Relaxed structures: Fm-3m Ac(111) on P-62m Pt2Ge(10-10)

7 cells of Ac(111) on 4 of Pt2Ge(10-10), with [1-21] along [0001]; the film is strained by +2.4% and −4.1% in the plane and +0.4% along its normal. The learned potential PET-MAD placed the film on the substrate, for up to three pairs of terminations. DFT then relaxed up to 6 Å on each side of the interface, with the rest of the substrate held and the rest of the film rigid, and the same atoms of each slab alone.

The interface (Ac28Ge24Pt48), relaxed in r2SCAN+rVV10:
100
Lattice="-7.0961 0 0 -3.548 -13.423 0 0 0 35.84" pbc="T T F"
Pt -7.132 -11.918 7.028
Pt -3.584 -11.918 7.028
Ge -8.906 -7.03 7.009
Ge -5.357 -7.03 7.009
Pt -7.132 -5.206 7.028
Pt -3.584 -5.206 7.028
Ge -5.357 -0.318 7.009
Ge -1.81 -0.318 7.009
Pt -8.906 -9.602 7.366
Pt -5.358 -9.602 7.366
Pt -5.358 -2.89 7.366
Pt -1.81 -2.89 7.366
Pt -7.134 -7.703 8.705
Pt -3.586 -7.703 8.705
Pt -7.134 -0.991 8.705
Pt -3.586 -0.991 8.705
Ge -7.129 -10.218 8.979
Ge -3.581 -10.218 8.979
Ge -7.129 -3.506 8.979
Ge -3.581 -3.506 8.979
Pt -8.908 -12.137 9.158
Pt -5.36 -12.137 9.158
Pt -5.36 -5.425 9.158
Pt -1.812 -5.425 9.158
Pt -8.905 -9.184 10.609
Pt -5.357 -9.184 10.609
Pt -5.357 -2.473 10.609
Pt -1.809 -2.473 10.609
Ge -8.793 -6.839 11.039
Ge -5.245 -6.839 11.039
Ge -5.245 -0.127 11.039
Ge -1.697 -0.127 11.039
Pt -7.116 -11.361 11.246
Pt -3.567 -11.361 11.246
Pt -7.116 -4.649 11.246
Pt -3.567 -4.649 11.246
Pt -7.085 -1.272 12.491
Pt -3.537 -1.189 12.496
Pt -7.097 -8.15 12.574
Pt -3.544 -7.998 12.579
Ge -5.324 -3.534 12.801
Ge -1.684 -3.521 12.827
Ge -8.798 -10.064 12.885
Ge -5.252 -9.979 12.939
Pt -8.851 -12.458 13.243
Pt -5.419 -12.385 13.215
Pt -1.577 -5.963 13.331
Pt -5.583 -5.928 13.323
Pt -3.513 -4.286 14.506
Pt -5.337 -1.992 14.666
Pt -1.781 -1.905 14.694
Ge -0.093 -0.106 14.692
Pt -3.624 -10.989 14.792
Ge -3.544 -6.826 14.763
Ge -3.511 -0.089 14.822
Pt -8.754 -8.644 14.898
Pt -5.514 -8.495 14.932
Pt -7.252 -4.213 15.143
Pt -7.047 -10.994 15.174
Ge -7.128 -6.666 15.398
Pt -8.979 -12.993 16.37
Ge -5.112 -3.832 16.392
Ge -9.03 -10.552 16.613
Ge -5.205 -11.001 16.729
Pt -2.021 -6.75 16.923
Pt -4.956 -6.316 16.92
Ge -1.206 -2.609 16.948
Pt -3.483 -1.585 16.96
Pt -3.766 -8.942 17.146
Pt -2.866 -4.35 17.477
Pt -4.394 -13.245 17.554
Pt -6.056 -1.95 17.737
Ac -6.982 -8.678 18.042
Ac -7.223 -12.668 18.829
Ac -7.169 -4.99 18.761
Ac -3.615 -10.966 19.428
Ac -3.602 -6.986 19.486
Ac -3.997 -3.071 19.803
Ac -0.456 -1.298 20.142
Ac -5.371 -9.314 22.672
Ac -8.768 -7.43 22.745
Ac -8.794 -11.242 22.797
Ac -5.335 -5.495 22.808
Ac -1.639 -3.658 22.891
Ac -5.358 -13.085 22.989
Ac -5.194 -1.571 23.048
Ac -7.547 -13.164 26.111
Ac -3.999 -11.247 26.111
Ac -7.547 -9.329 26.111
Ac -3.999 -7.411 26.111
Ac -7.547 -5.494 26.111
Ac -3.999 -3.576 26.111
Ac -0.45 -1.659 26.111
Ac -9.792 -13.155 29.208
Ac -6.244 -11.237 29.208
Ac -2.696 -9.32 29.208
Ac -6.244 -7.402 29.208
Ac -2.696 -5.485 29.208
Ac -6.244 -3.567 29.208
Ac -2.696 -1.649 29.208

The strained slab of Fm-3m Ac(111) alone (Ac28), relaxed in r2SCAN+rVV10:
28
Lattice="-7.0961 0 0 -3.548 -13.423 0 0 0 22.4" pbc="T T F"
Ac -4.027 -11.699 6.295
Ac -7.574 -9.781 6.296
Ac -4.027 -7.864 6.296
Ac -7.575 -5.947 6.294
Ac -4.028 -4.029 6.293
Ac -7.575 -2.111 6.294
Ac -4.027 -0.194 6.295
Ac -8.84 -11.703 9.421
Ac -5.292 -9.785 9.421
Ac -8.84 -7.868 9.421
Ac -5.292 -5.95 9.42
Ac -1.745 -4.033 9.419
Ac -5.292 -2.115 9.42
Ac -1.744 -0.198 9.421
Ac -3.879 -11.762 12.782
Ac -7.427 -9.844 12.782
Ac -3.879 -7.927 12.782
Ac -7.427 -6.009 12.782
Ac -3.879 -4.091 12.782
Ac -7.427 -2.174 12.782
Ac -3.879 -0.256 12.782
Ac -6.124 -11.753 15.879
Ac -9.672 -9.835 15.879
Ac -6.124 -7.917 15.879
Ac -2.576 -6 15.879
Ac -6.124 -4.082 15.879
Ac -2.576 -2.165 15.879
Ac -6.124 -0.247 15.879
